Relaxed structures from a DFT study of these cases:
- a top Hf atom (originally bonded to 4 O and 3 Cl) carrying 2 hfac (the surface has 2 Cl fewer) on chlorinated monoclinic HfO2(-111), with 9.2 Cl per nm²
- a top Hf atom (originally bonded to 4 O and 3 Cl) carrying 1 hfac (the surface has 1 Cl fewer) on chlorinated monoclinic HfO2(-111), with 9.2 Cl per nm²
- the reaction Hf(hfac)* + Cl* + Hhfac(g) → Hf(hfac)2* + HCl(g) at a top Hf atom (originally bonded to 4 O and 3 Cl) on chlorinated monoclinic HfO2(-111), with 9.2 Cl per nm²
- the reaction Hf(hfac)2* + 2 Cl* → Hf vacancy + HfCl2(hfac)2(g) at a top Hf atom (originally bonded to 4 O and 3 Cl) on chlorinated monoclinic HfO2(-111), with 9.2 Cl per nm²
- the reaction Hf* + 4 Cl* → Hf vacancy + HfCl4(g) at a top Hf atom (originally bonded to 4 O and 3 Cl) on chlorinated monoclinic HfO2(-111), with 9.2 Cl per nm²
- the reaction Hf* + 4 Cl* + 2 Hhfac(g) → Hf vacancy + HfCl2(hfac)2(g) + 2 HCl(g) at a top Hf atom (originally bonded to 4 O and 3 Cl) on chlorinated monoclinic HfO2(-111), with 9.2 Cl per nm²

They can include metastable forms and reference structures, such as a clean host or a free molecule. Learned potentials proposed many of the starting structures, and made any amorphous part.

A slab (C10Cl22F12H2Hf36O64), relaxed in r2SCAN+rVV10 with the first 42 atoms held:
146
Lattice="11.8704 0 0 -4.9449 11.0328 0 0 0 30" pbc="T T F"
Cl 4.511 2.11 6
Cl -1.092 5.788 6.001
Cl 5.171 9.465 6
Cl -0.351 2.509 6.469
Cl 5.913 6.187 6.468
Cl 0.31 9.863 6.469
Cl 7.944 3.608 6.684
Cl 2.34 7.286 6.684
Cl -3.265 10.963 6.684
Cl 7.888 0.628 6.99
Cl 2.283 4.305 6.99
Cl -3.322 7.982 6.99
O 10.39 0.469 8.192
Hf 9.594 2.335 8.177
O 4.785 4.146 8.191
Hf 3.989 6.012 8.177
O -0.821 7.824 8.192
Hf -1.616 9.69 8.177
Hf 3.752 2.41 8.281
Hf -1.853 6.087 8.281
Hf 4.413 9.765 8.281
O 4.139 0.48 8.472
O -1.466 4.158 8.473
O 4.799 7.835 8.473
Hf 6.124 0.074 8.667
Hf 0.519 3.752 8.666
Hf 6.784 7.429 8.666
O 1.78 2.051 8.759
O 8.045 5.729 8.76
O 2.44 9.406 8.759
Hf 0.452 0.42 8.874
Hf 6.717 4.098 8.874
Hf 1.112 7.775 8.874
O 5.896 2.092 9.122
O 0.29 5.77 9.121
O 6.556 9.447 9.121
O -0.585 2.196 9.509
O 5.681 5.873 9.509
O 0.076 9.551 9.509
O 8.383 2.891 9.671
O 2.777 6.569 9.671
O -2.828 10.246 9.671
O 3.762 2.921 10.354
O -1.874 6.584 10.417
O 4.447 10.286 10.389
O 6.62 0.184 10.727
O 0.991 3.861 10.726
O 7.287 7.543 10.764
O 0.235 0.28 10.995
O 6.494 3.984 10.962
O 0.884 7.646 10.997
Hf 5.468 2.004 11.231
Hf -0.186 5.701 11.264
Hf 6.105 9.383 11.286
O 4.851 7.763 11.417
O 4.213 0.407 11.501
O -1.412 4.086 11.54
Hf -0.273 2.296 11.636
Hf 5.966 5.973 11.56
Hf 8.511 3.458 11.72
Hf 2.911 7.196 11.72
Hf 0.403 9.65 11.652
Hf -2.675 10.819 11.688
O 9.678 1.687 11.85
O 4.052 5.379 11.837
O -1.551 9.037 11.81
Hf 8.385 0.097 11.95
Hf 2.787 3.769 11.909
Hf -2.799 7.445 12.022
O 1.78 1.826 12.281
O 2.473 9.21 12.267
O 7.224 1.96 12.438
O 7.951 5.493 12.378
O 1.57 5.567 12.474
O -3.957 9.274 12.561
O 4.518 2.901 12.781
O -1.084 6.566 12.915
O 5.168 10.187 12.901
O 0.502 10 13.646
O -0.175 2.714 13.67
O 3.026 7.238 13.766
O -2.307 10.96 13.798
O 8.849 3.502 13.877
O 8.037 0.088 14.028
O 2.539 3.728 14.033
Cl 5.775 6.713 14.002
O -3.232 7.335 14.177
Hf 1.536 1.662 14.414
Hf 7.842 5.337 14.485
Hf 1.925 5.689 14.545
Hf 2.252 9.024 14.484
O 0.247 0.084 14.577
O 5.641 1.389 14.742
Hf 7.6 1.979 14.739
Hf 4.543 3.137 14.738
O 6.464 3.851 14.662
Hf -3.434 9.37 14.691
Hf 5.096 10.68 14.865
Hf -1.066 6.906 14.953
O -1.461 8.903 14.964
O 0.121 5.061 15.064
O 0.925 7.455 15.055
Hf -0.636 10.877 15.134
Hf -1.27 3.485 15.201
O 9.655 1.584 15.386
O 3.324 1.709 15.435
O -2.272 5.265 15.381
O 3.867 9.289 15.537
Cl 3.71 5.131 16.281
Cl 6.566 8.931 16.277
Cl 0.638 2.481 16.607
Cl 1.074 9.988 16.69
Cl -2.55 10.528 16.89
Cl 7.207 5.795 16.971
Cl 7.238 2.225 17.127
Cl -1.591 7.201 17.526
Cl 10.069 3.852 17.876
Hf 8.787 5.671 18.981
F 4.623 3.767 19.188
F 5.371 9.865 19.286
F -4.354 10.167 19.371
O 7.92 7.559 19.49
C 6.722 7.939 19.606
O 6.889 5.136 19.71
C 5.776 5.744 19.75
C 5.598 7.113 19.654
H 4.611 7.544 19.717
F 3.414 5.454 19.814
C 6.513 9.445 19.841
C 4.578 4.821 19.999
F 1.051 7.29 20.233
O -1.598 6.444 20.265
O 9.051 4.157 20.467
F 9.978 1.5 20.703
C -0.692 5.895 20.961
C 10.056 3.801 21.142
F 6.426 9.656 21.171
F 4.613 4.379 21.266
C 0.448 6.846 21.34
C -0.687 4.577 21.392
C 9.95 2.379 21.709
H 0.126 4.194 21.986
F -0.035 7.897 22.009
F 1.367 6.245 22.106
F 8.803 2.228 22.375
F -0.909 2.098 22.54
